Relaxed crystal structures

Tl2SnO3 (Cmcm), relaxed in r2SCAN:
{"group": "Cmcm", "cell": {"a": 15.048, "b": 5.185, "c": 5.829}, "sites": [["Tl", "8g", 0.1566, 0.1628, 0.25], ["Sn", "4c", 0, 0.636, 0.25], ["O", "4c", 0, 0.0098, 0.25], ["O", "8e", 0.4127, 0, 0]]}

Tl2Sn3O7 (P-1), relaxed in r2SCAN:
{"group": "P-1", "cell": {"a": 8.379, "b": 8.402, "c": 8.008, "alpha": 71.17, "beta": 120.7, "gamma": 120.18}, "sites": [["Tl", "2i", 0.1659, -0.0273, 0.3789], ["Tl", "2i", 0.6794, 0.4291, 0.5224], ["Sn", "2i", 0.1388, 0.4219, -0.0049], ["Sn", "2i", 0.5798, 0.7208, -0.0006], ["Sn", "2i", 0.2787, 0.8611, -0.0083], ["O", "2i", 0.2868, 0.2554, 0.1656], ["O", "2i", 0.8119, 0.9331, 0.1642], ["O", "2i", 0.1334, 0.7685, 0.1708], ["O", "2i", 0.5409, 0.0819, 0.1507], ["O", "2i", 0.9776, 0.3689, 0.1563], ["O", "2i", 0.6875, 0.5111, 0.1549], ["O", "2i", 0.3933, 0.6539, 0.1386]]}

Cu2SnO3 (C2/m), relaxed in r2SCAN:
{"group": "C2/m", "cell": {"a": 5.539, "b": 9.595, "c": 6.129, "beta": 108.14}, "sites": [["Cu", "2a", 0, 0, 0], ["Cu", "2d", 0.5, 0, 0.5], ["Cu", "4h", 0.5, 0.3182, 0.5], ["Sn", "4g", 0, 0.3335, 0], ["O", "4i", 0.4229, 0, 0.1849], ["O", "8j", 0.3847, 0.3211, 0.1841]]}
